Relaxed structures from a DFT study of these cases:
- (cyclopentadienyl)trimethoxohafnium adsorbed on a full inhibitor layer of bis(dimethylamino)dimethylsilane (bound by SiMe2(NMe2)2 → SiC6H17N2* + ½ H2; 1.9 per nm²) on bare Ru(0001)
- the reaction HfCp(OMe)3 → C8H13HfO3* + H* (by C-H scission; HfCp(OMe)3 = (cyclopentadienyl)trimethoxohafnium) at a full inhibitor layer of bis(dimethylamino)dimethylsilane (bound by SiMe2(NMe2)2 → SiC6H17N2* + ½ H2; 1.9 per nm²) on bare Ru(0001)
- the reaction HfCp(OMe)3 → Hf(C5H5)(OMe)2* + OMe* (HfCp(OMe)3 = (cyclopentadienyl)trimethoxohafnium) at a full inhibitor layer of bis(dimethylamino)dimethylsilane (bound by SiMe2(NMe2)2 → SiC6H17N2* + ½ H2; 1.9 per nm²) on bare Ru(0001)
- the reaction [C6H17N2Si]* + HfCp(OMe)3 → OMe* + [C6H17N2Si]Hf(C5H5)(OMe)2* (HfCp(OMe)3 = (cyclopentadienyl)trimethoxohafnium) at a full inhibitor layer of bis(dimethylamino)dimethylsilane (bound by SiMe2(NMe2)2 → SiC6H17N2* + ½ H2; 1.9 per nm²) on bare Ru(0001)
- (cyclopentadienyl)trimethoxohafnium adsorbed on a full inhibitor layer of bis(dimethylamino)dimethylsilane (bound by SiMe2(NMe2)2 → SiC6H17N2* + ½ H2; 1.9 per nm²), less one molecule per cell, on bare Ru(0001)
- the reaction HfCp(OMe)3 → C8H13HfO3* + H* (by C-H scission; HfCp(OMe)3 = (cyclopentadienyl)trimethoxohafnium) at a full inhibitor layer of bis(dimethylamino)dimethylsilane (bound by SiMe2(NMe2)2 → SiC6H17N2* + ½ H2; 1.9 per nm²), less one molecule per cell, on bare Ru(0001)

They can include metastable forms and reference structures, such as a clean host or a free molecule. Learned potentials proposed many of the starting structures, and made any amorphous part.

A slab (C18H51N6Ru100Si3), relaxed in r2SCAN+rVV10 with the first 50 atoms held:
178
Lattice="13.485 0 0 -6.7425 11.6784 0 0 0 25" pbc="T T F"
Ru 0 1.557 6
Ru 2.697 1.557 6
Ru 5.394 1.557 6
Ru 8.091 1.557 6
Ru 10.788 1.557 6
Ru -1.349 3.893 6
Ru 1.348 3.893 6
Ru 4.045 3.893 6
Ru 6.742 3.893 6
Ru 9.439 3.893 6
Ru -2.697 6.229 6
Ru 0 6.229 6
Ru 2.697 6.229 6
Ru 5.394 6.229 6
Ru 8.091 6.229 6
Ru -4.046 8.564 6
Ru -1.349 8.564 6
Ru 1.348 8.564 6
Ru 4.045 8.564 6
Ru 6.742 8.564 6
Ru -5.394 10.9 6
Ru -2.697 10.9 6
Ru 0 10.9 6
Ru 2.697 10.9 6
Ru 5.394 10.9 6
Ru 1.348 0.779 8.126
Ru 4.045 0.779 8.126
Ru 6.742 0.779 8.126
Ru 9.439 0.779 8.126
Ru 12.136 0.779 8.126
Ru 0 3.114 8.126
Ru 2.697 3.114 8.126
Ru 5.394 3.114 8.126
Ru 8.091 3.114 8.126
Ru 10.788 3.114 8.126
Ru -1.349 5.45 8.126
Ru 1.348 5.45 8.126
Ru 4.045 5.45 8.126
Ru 6.742 5.45 8.126
Ru 9.439 5.45 8.126
Ru -2.697 7.786 8.126
Ru 0 7.786 8.126
Ru 2.697 7.786 8.126
Ru 5.394 7.786 8.126
Ru 8.091 7.786 8.126
Ru -4.046 10.121 8.126
Ru -1.349 10.121 8.126
Ru 1.348 10.121 8.126
Ru 4.045 10.121 8.126
Ru 6.742 10.121 8.126
Ru 5.393 1.557 10.244
Ru 8.091 1.561 10.238
Ru -2.698 6.25 10.234
Ru 2.699 6.223 10.243
Ru 5.402 6.221 10.244
Ru -4.047 8.565 10.244
Ru -1.351 8.572 10.235
Ru 1.357 8.562 10.241
Ru -5.399 10.907 10.25
Ru -2.693 10.9 10.247
Ru -0.005 10.895 10.239
Ru 2.695 10.899 10.244
Ru 5.393 10.902 10.243
Ru -0.012 1.561 10.277
Ru 2.692 1.556 10.25
Ru 10.805 1.561 10.256
Ru -1.339 3.882 10.289
Ru 1.34 3.886 10.259
Ru 4.064 3.889 10.256
Ru 6.734 3.899 10.274
Ru 9.448 3.896 10.275
Ru -0.001 6.222 10.265
Ru 8.082 6.226 10.269
Ru 4.041 8.563 10.25
Ru 6.746 8.565 10.251
Ru 6.759 0.719 12.274
Ru 1.374 0.752 12.284
Ru 4.035 0.753 12.284
Ru 9.398 0.765 12.264
Ru 2.713 3.087 12.274
Ru 8.101 3.112 12.277
Ru 4.003 5.429 12.31
Ru -1.365 5.481 12.306
Ru 1.341 5.467 12.277
Ru 9.452 5.479 12.307
Ru 0.044 7.806 12.308
Ru 2.687 7.799 12.28
Ru 5.384 7.808 12.286
Ru 8.086 7.821 12.277
Ru -4.056 10.123 12.308
Ru -1.35 10.137 12.282
Ru 1.352 10.134 12.286
Ru 4.02 10.079 12.271
Ru 6.756 10.1 12.282
Ru 12.118 0.709 12.393
Ru 0.036 3.091 12.421
Ru 5.416 3.052 12.376
Ru 10.763 3.102 12.371
Ru 6.728 5.487 12.397
Ru -2.69 7.796 12.355
C -2.637 6.598 14.114
H -1.75 5.89 14.221
H 9.957 5.934 14.292
H 0.388 8.497 14.264
C 3.565 5.017 14.375
H 4.871 7.231 14.401
C 10.59 3.085 14.525
H 7.73 3.225 14.503
H 2.898 4.148 14.484
H 9.763 0.504 14.639
H 1.514 1.334 14.644
N 5.644 2.925 14.649
H 6.533 7.872 14.635
H -4.481 10.126 14.619
H 3.736 10.564 14.644
N 11.905 0.451 14.673
N 6.408 5.77 14.709
H 7.228 1.543 14.778
N 0.065 2.891 14.803
H 0.029 6.808 14.798
H -2.717 10.164 14.816
H 5.08 0.911 14.853
H 9.661 2.616 14.864
H 10.58 4.1 14.932
H 3.059 5.853 14.874
H 5.933 10.191 14.866
H 3.742 2.047 14.96
C 7.019 2.586 15.043
H 0.921 4.809 15.015
C 5.817 7.107 14.957
H -6.327 11.446 14.967
C 3.84 11.581 15.048
C 4.776 1.887 15.249
Si 11.975 2.153 15.232
Si 5.148 4.572 15.153
H 8.237 6.625 15.233
C 0.155 7.829 15.15
C 1.217 2.136 15.329
H -0.821 4.747 15.301
H 8.243 4.862 15.308
C 6.145 11.193 15.259
H 2.062 2.814 15.42
C -3.655 10.044 15.362
C 0.116 4.219 15.456
C 7.647 5.748 15.508
H 1.079 7.864 15.746
Si -2.533 7.555 15.761
H -0.458 10.351 15.821
N -0.98 8.304 15.877
H 5.598 7.268 16.024
H 7.184 2.719 16.124
N -3.692 8.792 16.072
H -3.762 10.898 16.051
H 3.73 11.524 16.142
H 1.022 1.721 16.327
H 4.868 1.874 16.345
H 7.71 8.8 16.442
H 6.063 11.167 16.355
H 0.294 4.123 16.535
C -0.724 9.564 16.545
H 7.425 5.806 16.582
C 5.061 4.545 17.037
C -4.818 8.707 16.975
C 11.898 2.108 17.12
H -1.876 5.612 17.109
H 9.852 5.678 17.073
C -2.731 6.292 17.142
H -1.603 9.887 17.102
H 0.112 9.464 17.249
H 4.174 3.988 17.35
H 10.968 1.628 17.435
H 4.948 5.558 17.433
H -1.622 3.127 17.512
H 5.925 4.094 17.531
H 8.663 7.761 17.513
H -0.767 1.589 17.621
H -4.779 9.52 17.715
H -2.717 6.776 18.122

A slab (C20H48HfN4O3Ru100Si2), relaxed in r2SCAN+rVV10 with the first 50 atoms held:
178
Lattice="13.485 0 0 -6.7425 11.6784 0 0 0 27.5" pbc="T T F"
Ru 0 1.557 6
Ru 2.697 1.557 6
Ru 5.394 1.557 6
Ru 8.091 1.557 6
Ru 10.788 1.557 6
Ru -1.349 3.893 6
Ru 1.348 3.893 6
Ru 4.045 3.893 6
Ru 6.742 3.893 6
Ru 9.439 3.893 6
Ru -2.697 6.229 6
Ru 0 6.229 6
Ru 2.697 6.229 6
Ru 5.394 6.229 6
Ru 8.091 6.229 6
Ru -4.046 8.564 6
Ru -1.349 8.564 6
Ru 1.348 8.564 6
Ru 4.045 8.564 6
Ru 6.742 8.564 6
Ru -5.394 10.9 6
Ru -2.697 10.9 6
Ru 0 10.9 6
Ru 2.697 10.9 6
Ru 5.394 10.9 6
Ru 1.348 0.779 8.126
Ru 4.045 0.779 8.126
Ru 6.742 0.779 8.126
Ru 9.439 0.779 8.126
Ru 12.136 0.779 8.126
Ru 0 3.114 8.126
Ru 2.697 3.114 8.126
Ru 5.394 3.114 8.126
Ru 8.091 3.114 8.126
Ru 10.788 3.114 8.126
Ru -1.349 5.45 8.126
Ru 1.348 5.45 8.126
Ru 4.045 5.45 8.126
Ru 6.742 5.45 8.126
Ru 9.439 5.45 8.126
Ru -2.697 7.786 8.126
Ru 0 7.786 8.126
Ru 2.697 7.786 8.126
Ru 5.394 7.786 8.126
Ru 8.091 7.786 8.126
Ru -4.046 10.121 8.126
Ru -1.349 10.121 8.126
Ru 1.348 10.121 8.126
Ru 4.045 10.121 8.126
Ru 6.742 10.121 8.126
Ru 5.397 1.56 10.249
Ru 8.089 1.556 10.23
Ru 9.446 3.891 10.242
Ru -2.695 6.228 10.25
Ru -4.041 8.564 10.247
Ru -1.351 8.567 10.237
Ru 6.745 8.566 10.243
Ru -5.392 10.902 10.24
Ru 0 10.902 10.249
Ru 5.396 10.901 10.25
Ru -0.006 1.56 10.27
Ru 2.694 1.557 10.25
Ru 10.803 1.56 10.258
Ru -1.344 3.883 10.257
Ru 1.347 3.888 10.264
Ru 4.057 3.89 10.259
Ru 6.731 3.904 10.275
Ru 0.001 6.227 10.258
Ru 2.701 6.224 10.259
Ru 5.401 6.217 10.252
Ru 8.087 6.225 10.255
Ru 1.344 8.567 10.257
Ru 4.04 8.565 10.256
Ru -2.7 10.909 10.252
Ru 2.697 10.898 10.252
Ru 1.393 0.77 12.286
Ru 4.033 0.756 12.287
Ru 6.76 0.796 12.274
Ru 9.41 0.781 12.264
Ru 2.681 3.097 12.28
Ru 8.1 3.107 12.265
Ru 10.738 3.107 12.348
Ru -1.379 5.463 12.288
Ru 1.359 5.45 12.273
Ru 9.454 5.472 12.283
Ru -2.738 7.773 12.285
Ru -0.014 7.757 12.343
Ru 2.717 7.781 12.294
Ru 5.387 7.821 12.274
Ru 8.132 7.82 12.281
Ru -4.052 10.126 12.298
Ru -1.381 10.146 12.325
Ru 4.062 10.091 12.279
Ru 6.761 10.088 12.279
Ru 12.148 0.727 12.371
Ru 0.016 3.124 12.402
Ru 5.41 3.08 12.385
Ru 4.02 5.46 12.358
Ru 6.773 5.488 12.384
Ru 1.374 10.136 12.362
C -0.147 9.432 14.162
H -1.115 10.023 14.246
C 10.4 2.922 14.473
H -1.486 4.994 14.507
C 3.867 5.565 14.511
N 12.179 0.55 14.649
H 5.687 7.555 14.614
C -0.116 8.028 14.623
C 1.114 10.046 14.625
H 0.81 0.326 14.727
H 9.542 2.291 14.734
H 3.349 2.839 14.703
N 5.443 3.029 14.674
N -0.205 3.3 14.737
H 0.249 5.345 14.719
N 6.781 5.714 14.669
H 7.449 7.715 14.729
H 4.373 10.415 14.662
H 10.093 0.177 14.823
H 4.226 1.314 14.798
H 7.512 2.582 14.836
H 8.867 5.9 14.838
H 3.822 6.608 14.844
H -1.001 7.414 14.752
H 6.638 10.509 14.814
H 1.241 11.107 14.799
H 6.43 1.2 14.924
H 10.216 3.905 14.914
H 2.95 5.091 14.866
C -0.569 4.696 15.044
C 4.217 2.356 15.144
H 8.26 4.26 15.076
C 6.588 7.125 15.069
C 4.301 11.412 15.125
C 6.651 11.556 15.149
C 6.557 2.246 15.233
Si 11.915 2.238 15.189
H 1.755 3.786 15.236
Si 5.35 4.759 15.186
H 1.428 2.056 15.259
C 8.056 5.303 15.28
C 1.153 7.821 15.277
C 1.875 9.01 15.288
H -3.424 10.734 15.282
C 1.019 3.031 15.505
H 1.497 6.884 15.69
H -3.609 9.022 15.655
H 2.861 9.138 15.711
H -0.74 4.851 16.121
C -3.31 9.988 16.08
H 4.142 2.36 16.241
H 6.514 7.22 16.163
H 4.328 11.295 16.219
H 6.696 11.572 16.248
H 6.566 2.287 16.331
H 8.049 5.471 16.367
O -1.989 9.953 16.541
H 0.839 3.098 16.587
Hf -0.167 9.379 16.729
H 8.641 0.651 16.835
H -3.986 10.24 16.905
C 11.869 2.185 17.077
C 5.413 4.729 17.073
H 10.928 1.735 17.402
H -1.6 3.2 17.485
H 4.544 4.203 17.475
H 6.305 4.259 17.493
H 5.365 5.749 17.463
H -0.803 1.629 17.55
O 0.737 10.822 17.632
C 8.328 0.23 17.802
O -0.222 7.939 17.99
H 0.329 5.967 18.154
H 7.829 1.024 18.369
H 2.488 11.615 18.352
H -1.34 6.342 18.636
C -0.31 6.715 18.642
H 0.015 6.811 19.683

A slab (C20H48HfN4O3Ru100Si2), relaxed in r2SCAN+rVV10 with the first 50 atoms held:
178
Lattice="13.485 0 0 -6.7425 11.6784 0 0 0 27.5" pbc="T T F"
Ru 0 1.557 6
Ru 2.697 1.557 6
Ru 5.394 1.557 6
Ru 8.091 1.557 6
Ru 10.788 1.557 6
Ru -1.349 3.893 6
Ru 1.348 3.893 6
Ru 4.045 3.893 6
Ru 6.742 3.893 6
Ru 9.439 3.893 6
Ru -2.697 6.229 6
Ru 0 6.229 6
Ru 2.697 6.229 6
Ru 5.394 6.229 6
Ru 8.091 6.229 6
Ru -4.046 8.564 6
Ru -1.349 8.564 6
Ru 1.348 8.564 6
Ru 4.045 8.564 6
Ru 6.742 8.564 6
Ru -5.394 10.9 6
Ru -2.697 10.9 6
Ru 0 10.9 6
Ru 2.697 10.9 6
Ru 5.394 10.9 6
Ru 1.348 0.779 8.126
Ru 4.045 0.779 8.126
Ru 6.742 0.779 8.126
Ru 9.439 0.779 8.126
Ru 12.136 0.779 8.126
Ru 0 3.114 8.126
Ru 2.697 3.114 8.126
Ru 5.394 3.114 8.126
Ru 8.091 3.114 8.126
Ru 10.788 3.114 8.126
Ru -1.349 5.45 8.126
Ru 1.348 5.45 8.126
Ru 4.045 5.45 8.126
Ru 6.742 5.45 8.126
Ru 9.439 5.45 8.126
Ru -2.697 7.786 8.126
Ru 0 7.786 8.126
Ru 2.697 7.786 8.126
Ru 5.394 7.786 8.126
Ru 8.091 7.786 8.126
Ru -4.046 10.121 8.126
Ru -1.349 10.121 8.126
Ru 1.348 10.121 8.126
Ru 4.045 10.121 8.126
Ru 6.742 10.121 8.126
Ru 8.084 1.552 10.241
Ru -1.342 3.885 10.243
Ru 9.445 3.894 10.238
Ru 5.404 6.214 10.248
Ru -1.346 8.565 10.224
Ru 6.75 8.563 10.24
Ru -5.395 10.902 10.237
Ru -2.702 10.907 10.234
Ru 0.01 10.902 10.239
Ru 5.396 10.896 10.247
Ru -0.004 1.561 10.27
Ru 2.692 1.559 10.253
Ru 5.399 1.559 10.26
Ru 10.809 1.56 10.256
Ru 1.344 3.882 10.269
Ru 4.054 3.886 10.256
Ru 6.729 3.903 10.279
Ru -2.696 6.231 10.253
Ru -0.001 6.227 10.263
Ru 2.701 6.221 10.255
Ru 8.087 6.219 10.251
Ru -4.038 8.562 10.253
Ru 1.348 8.568 10.257
Ru 4.042 8.567 10.254
Ru 2.693 10.903 10.274
Ru 1.393 0.769 12.286
Ru 4.037 0.755 12.277
Ru 6.742 0.79 12.283
Ru 9.454 0.81 12.304
Ru 2.674 3.092 12.286
Ru 8.086 3.123 12.264
Ru 10.741 3.089 12.31
Ru -1.376 5.439 12.289
Ru 1.351 5.426 12.271
Ru 4.015 5.469 12.339
Ru 9.453 5.47 12.281
Ru -2.73 7.781 12.29
Ru 2.713 7.784 12.279
Ru 5.398 7.822 12.264
Ru 8.133 7.811 12.28
Ru -4.057 10.128 12.288
Ru -1.355 10.134 12.312
Ru 4.08 10.094 12.281
Ru 6.777 10.076 12.271
Ru 12.183 0.699 12.371
Ru -0.016 3.133 12.411
Ru 5.383 3.09 12.388
Ru 6.771 5.485 12.388
Ru 0.012 7.739 12.413
Ru 1.397 10.12 12.456
C 10.162 2.355 14.249
H 9.629 1.361 14.322
C 0.71 7.986 14.45
C -0.726 8.338 14.375
C -0.864 9.833 14.404
C 0.531 10.382 14.425
H -2.087 4.754 14.515
C 3.818 5.689 14.474
C 1.489 9.261 14.478
H 0.949 0.686 14.631
H -0.443 5.447 14.599
H 5.756 7.606 14.619
N 12.318 0.47 14.68
H 3.166 3.083 14.655
N 5.281 3.103 14.687
N 6.757 5.715 14.68
H 7.522 7.684 14.74
H 3.92 1.492 14.79
H 9.501 3.045 14.779
N -0.498 3.348 14.766
H 2.887 5.244 14.837
H 3.803 6.743 14.783
H -1.519 7.698 14.752
H 4.903 10.156 14.773
H 0.753 11.354 14.847
H 7.302 2.481 14.899
H 8.851 5.77 14.868
H 1.098 7.079 14.901
H 2.467 9.316 14.949
H -1.679 10.315 14.948
H 7.113 10.72 14.859
H 6.092 1.213 15.035
C -1.109 4.674 15.011
H 3.621 11.355 15.003
C 0.182 0.086 15.134
Si 11.751 2.099 15.131
C 3.988 2.535 15.122
H 8.129 4.177 15.131
C 6.634 7.135 15.078
Si 5.269 4.841 15.178
C 4.66 11.124 15.236
C 6.316 2.251 15.3
H 1.349 4.149 15.319
C 7.999 5.237 15.312
H 1.27 2.393 15.442
C 0.712 3.308 15.603
H -3.308 8.638 15.874
H -1.237 4.874 16.086
H 0.285 0.191 16.225
H 3.877 2.568 16.217
H 6.56 7.234 16.172
H 4.782 11.041 16.325
H 6.318 2.336 16.394
H 7.988 5.423 16.395
H 8.496 0.663 16.622
Hf 0.056 9.186 16.571
H 0.466 3.408 16.67
H 2.586 6.516 16.868
C -3.096 8.776 16.945
C 11.539 2.126 17.003
C 5.287 4.839 17.068
O -1.722 8.787 17.204
H 10.7 1.488 17.291
H -3.553 9.723 17.255
H 11.305 3.135 17.354
H 5.267 5.867 17.438
O 0.495 10.89 17.383
H 6.149 4.344 17.521
H 4.388 4.355 17.458
O 1.202 7.924 17.454
H -3.577 7.962 17.5
C 8.179 0.219 17.578
H 12.418 1.784 17.555
C 2.027 6.842 17.753
H 1.437 5.995 18.121
H 2.33 11.509 18.083
H 7.761 1.021 18.197
H 2.749 7.117 18.53

A slab (C12H34N4Ru100Si2), relaxed in r2SCAN+rVV10 with the first 50 atoms held:
152
Lattice="13.485 0 0 -6.7425 11.6784 0 0 0 25" pbc="T T F"
Ru 0 1.557 6
Ru 2.697 1.557 6
Ru 5.394 1.557 6
Ru 8.091 1.557 6
Ru 10.788 1.557 6
Ru -1.349 3.893 6
Ru 1.348 3.893 6
Ru 4.045 3.893 6
Ru 6.742 3.893 6
Ru 9.439 3.893 6
Ru -2.697 6.229 6
Ru 0 6.229 6
Ru 2.697 6.229 6
Ru 5.394 6.229 6
Ru 8.091 6.229 6
Ru -4.046 8.564 6
Ru -1.349 8.564 6
Ru 1.348 8.564 6
Ru 4.045 8.564 6
Ru 6.742 8.564 6
Ru -5.394 10.9 6
Ru -2.697 10.9 6
Ru 0 10.9 6
Ru 2.697 10.9 6
Ru 5.394 10.9 6
Ru 1.348 0.779 8.126
Ru 4.045 0.779 8.126
Ru 6.742 0.779 8.126
Ru 9.439 0.779 8.126
Ru 12.136 0.779 8.126
Ru 0 3.114 8.126
Ru 2.697 3.114 8.126
Ru 5.394 3.114 8.126
Ru 8.091 3.114 8.126
Ru 10.788 3.114 8.126
Ru -1.349 5.45 8.126
Ru 1.348 5.45 8.126
Ru 4.045 5.45 8.126
Ru 6.742 5.45 8.126
Ru 9.439 5.45 8.126
Ru -2.697 7.786 8.126
Ru 0 7.786 8.126
Ru 2.697 7.786 8.126
Ru 5.394 7.786 8.126
Ru 8.091 7.786 8.126
Ru -4.046 10.121 8.126
Ru -1.349 10.121 8.126
Ru 1.348 10.121 8.126
Ru 4.045 10.121 8.126
Ru 6.742 10.121 8.126
Ru 8.082 1.554 10.243
Ru -1.338 3.891 10.242
Ru 9.444 3.896 10.242
Ru -1.35 8.567 10.239
Ru 6.746 8.565 10.24
Ru -5.393 10.904 10.234
Ru 5.391 10.901 10.242
Ru -0.008 1.564 10.274
Ru 2.691 1.556 10.252
Ru 5.396 1.56 10.257
Ru 10.806 1.556 10.25
Ru 1.339 3.884 10.266
Ru 4.051 3.89 10.257
Ru 6.727 3.9 10.276
Ru -2.699 6.233 10.255
Ru -0.002 6.23 10.26
Ru 2.699 6.221 10.255
Ru 5.395 6.22 10.251
Ru 8.088 6.225 10.251
Ru -4.042 8.564 10.251
Ru 1.346 8.57 10.258
Ru 4.041 8.567 10.252
Ru -2.694 10.901 10.251
Ru 0.001 10.903 10.254
Ru 2.693 10.903 10.261
Ru 4.045 0.74 12.288
Ru 6.741 0.741 12.295
Ru 1.389 0.771 12.287
Ru 9.436 0.788 12.312
Ru 2.67 3.096 12.285
Ru 8.091 3.132 12.264
Ru 10.74 3.085 12.3
Ru -1.364 5.477 12.303
Ru 1.338 5.477 12.285
Ru 4.009 5.469 12.343
Ru 9.445 5.474 12.283
Ru -2.697 7.8 12.303
Ru 0.001 7.796 12.3
Ru 2.66 7.799 12.299
Ru 5.389 7.826 12.269
Ru 8.129 7.812 12.28
Ru -4.042 10.124 12.297
Ru -1.348 10.117 12.306
Ru 1.342 10.115 12.312
Ru 4.029 10.086 12.291
Ru 6.767 10.082 12.266
Ru 12.172 0.697 12.373
Ru -0.021 3.138 12.421
Ru 5.382 3.091 12.382
Ru 6.768 5.486 12.385
C 10.162 2.364 14.24
H 9.617 1.382 14.336
H -2.038 4.784 14.451
C 3.819 5.601 14.488
H 0.949 0.682 14.595
H 5.662 7.558 14.58
N 12.315 0.462 14.652
H 3.235 2.933 14.703
N 5.35 3.049 14.653
N -0.485 3.341 14.734
H -0.392 5.457 14.676
N 6.748 5.714 14.664
H 7.427 7.715 14.725
H 4.07 1.373 14.766
H 7.408 2.56 14.814
H 9.526 3.071 14.779
H 2.902 5.116 14.832
H 3.752 6.642 14.824
H 4.909 10.145 14.765
H 7.112 10.713 14.824
H 6.311 1.192 14.875
H 8.839 5.865 14.856
C -1.088 4.671 14.998
H 3.617 11.326 14.992
C 0.182 0.08 15.097
Si 11.757 2.095 15.107
C 4.099 2.412 15.12
C 6.557 7.13 15.051
C 6.448 2.23 15.203
H 8.188 4.246 15.152
Si 5.293 4.782 15.17
C 4.661 11.113 15.219
H 1.36 4.132 15.312
C 8.01 5.303 15.307
H 1.28 2.373 15.409
C 0.723 3.287 15.579
H -1.289 4.821 16.068
H 6.461 7.233 16.142
H 0.291 0.183 16.187
H 4.033 2.409 16.218
H 6.459 2.255 16.301
H 4.794 11.038 16.306
H 7.987 5.511 16.385
H 0.469 3.371 16.643
C 11.543 2.105 16.979
C 5.351 4.744 17.056
H 10.681 1.49 17.248
H 11.341 3.113 17.349
H 5.351 5.763 17.449
H 12.407 1.722 17.528
H 6.218 4.23 17.475
H 4.456 4.261 17.455

A slab (C20H48HfN4O3Ru100Si2), relaxed in r2SCAN+rVV10 with the first 50 atoms held:
178
Lattice="13.485 0 0 -6.7425 11.6784 0 0 0 27.5" pbc="T T F"
Ru 0 1.557 6
Ru 2.697 1.557 6
Ru 5.394 1.557 6
Ru 8.091 1.557 6
Ru 10.788 1.557 6
Ru -1.349 3.893 6
Ru 1.348 3.893 6
Ru 4.045 3.893 6
Ru 6.742 3.893 6
Ru 9.439 3.893 6
Ru -2.697 6.229 6
Ru 0 6.229 6
Ru 2.697 6.229 6
Ru 5.394 6.229 6
Ru 8.091 6.229 6
Ru -4.046 8.564 6
Ru -1.349 8.564 6
Ru 1.348 8.564 6
Ru 4.045 8.564 6
Ru 6.742 8.564 6
Ru -5.394 10.9 6
Ru -2.697 10.9 6
Ru 0 10.9 6
Ru 2.697 10.9 6
Ru 5.394 10.9 6
Ru 1.348 0.779 8.126
Ru 4.045 0.779 8.126
Ru 6.742 0.779 8.126
Ru 9.439 0.779 8.126
Ru 12.136 0.779 8.126
Ru 0 3.114 8.126
Ru 2.697 3.114 8.126
Ru 5.394 3.114 8.126
Ru 8.091 3.114 8.126
Ru 10.788 3.114 8.126
Ru -1.349 5.45 8.126
Ru 1.348 5.45 8.126
Ru 4.045 5.45 8.126
Ru 6.742 5.45 8.126
Ru 9.439 5.45 8.126
Ru -2.697 7.786 8.126
Ru 0 7.786 8.126
Ru 2.697 7.786 8.126
Ru 5.394 7.786 8.126
Ru 8.091 7.786 8.126
Ru -4.046 10.121 8.126
Ru -1.349 10.121 8.126
Ru 1.348 10.121 8.126
Ru 4.045 10.121 8.126
Ru 6.742 10.121 8.126
Ru 2.688 1.559 10.247
Ru 5.39 1.563 10.233
Ru 8.084 1.556 10.24
Ru 10.807 1.561 10.248
Ru 9.449 3.897 10.245
Ru -0.002 6.22 10.209
Ru 5.394 6.219 10.248
Ru 1.345 8.583 10.229
Ru -5.394 10.897 10.244
Ru -2.703 10.899 10.247
Ru 2.689 10.901 10.25
Ru -0.007 1.559 10.267
Ru -1.344 3.873 10.256
Ru 1.348 3.883 10.261
Ru 4.057 3.891 10.258
Ru 6.729 3.9 10.265
Ru -2.701 6.234 10.27
Ru 2.705 6.22 10.263
Ru 8.089 6.227 10.252
Ru -4.038 8.557 10.265
Ru -1.353 8.577 10.26
Ru 4.051 8.568 10.254
Ru 6.749 8.562 10.252
Ru -0.011 10.901 10.253
Ru 5.393 10.901 10.257
Ru 0.022 7.736 12.244
Ru 1.39 0.767 12.279
Ru 4.014 0.772 12.264
Ru 6.75 0.799 12.28
Ru 9.425 0.793 12.273
Ru 2.679 3.106 12.275
Ru 8.101 3.121 12.26
Ru 10.736 3.093 12.334
Ru -1.339 5.454 12.28
Ru 1.333 5.467 12.267
Ru 9.435 5.457 12.278
Ru 2.701 7.794 12.302
Ru 5.412 7.815 12.272
Ru 8.108 7.811 12.286
Ru -4.072 10.136 12.291
Ru 4.071 10.1 12.285
Ru 6.758 10.08 12.281
Ru 12.16 0.732 12.366
Ru 0.017 3.131 12.409
Ru 5.412 3.073 12.37
Ru 4.022 5.449 12.353
Ru 6.75 5.478 12.366
Ru -2.691 7.762 12.403
Ru 1.355 10.083 12.44
Ru -1.388 10.179 12.36
H 8.075 0.031 13.325
H 2.329 7.39 14.25
C 10.391 2.868 14.449
H -1.545 5.004 14.422
C 1.709 9.575 14.416
C 3.91 5.536 14.506
O -2.287 7.73 14.533
N 12.258 0.558 14.616
H 3.928 1.424 14.596
N 5.366 2.959 14.648
H 3.267 3.056 14.566
H 8.863 5.513 14.603
N 6.773 5.588 14.634
O -1.419 10.318 14.604
H 0.899 0.422 14.658
H 9.549 2.211 14.704
N -0.234 3.341 14.729
H 7.525 7.56 14.687
H 4.494 10.379 14.691
H 0.155 5.414 14.811
H 4.013 6.576 14.813
H 5.771 7.468 14.806
C 2.329 8.34 14.808
Hf -0.372 8.572 14.757
H 6.785 10.568 14.792
H 10.189 0.121 14.86
H 6.121 1.016 14.922
H 10.182 3.838 14.907
H 8.082 3.963 14.886
H 2.947 5.206 14.901
H -3.459 9.966 14.858
H 7.358 2.264 14.953
C 4.043 2.432 15.009
C -0.665 4.724 15.027
C 8.03 5.02 15.12
C 6.699 6.982 15.119
C 4.416 11.387 15.128
C 6.763 11.623 15.102
Si 11.923 2.227 15.172
Si 5.34 4.673 15.188
C 6.341 2.035 15.262
H 1.417 2.162 15.34
H 1.692 3.907 15.294
H -4.125 7.588 15.447
C -2.607 10.441 15.368
C 0.973 3.13 15.546
H -2.843 11.493 15.533
C -3.087 7.28 15.594
C 1.581 10.321 15.627
H -3.052 6.188 15.675
H 1.177 11.323 15.695
H 3.899 2.384 16.101
H -0.944 4.852 16.082
H 8.156 5.169 16.203
H 6.779 7.021 16.216
C 2.693 8.402 16.174
H 4.476 11.276 16.216
H -6.657 11.663 16.199
H -2.478 9.966 16.349
H 6.27 2.061 16.358
O -0.294 7.572 16.425
H -2.726 7.688 16.543
H 0.748 3.214 16.617
H 3.146 7.604 16.747
C 2.206 9.611 16.678
C 11.854 2.161 17.056
C 5.432 4.636 17.07
H 0.931 6.16 17.281
H 10.918 1.686 17.36
H -0.814 1.616 17.533
H -1.64 3.171 17.474
H 4.601 4.062 17.486
H 6.357 4.213 17.47
H 5.335 5.651 17.462
C 0.196 6.932 17.551
H 2.267 9.935 17.71
H -0.618 6.448 18.108
H 0.697 7.642 18.219
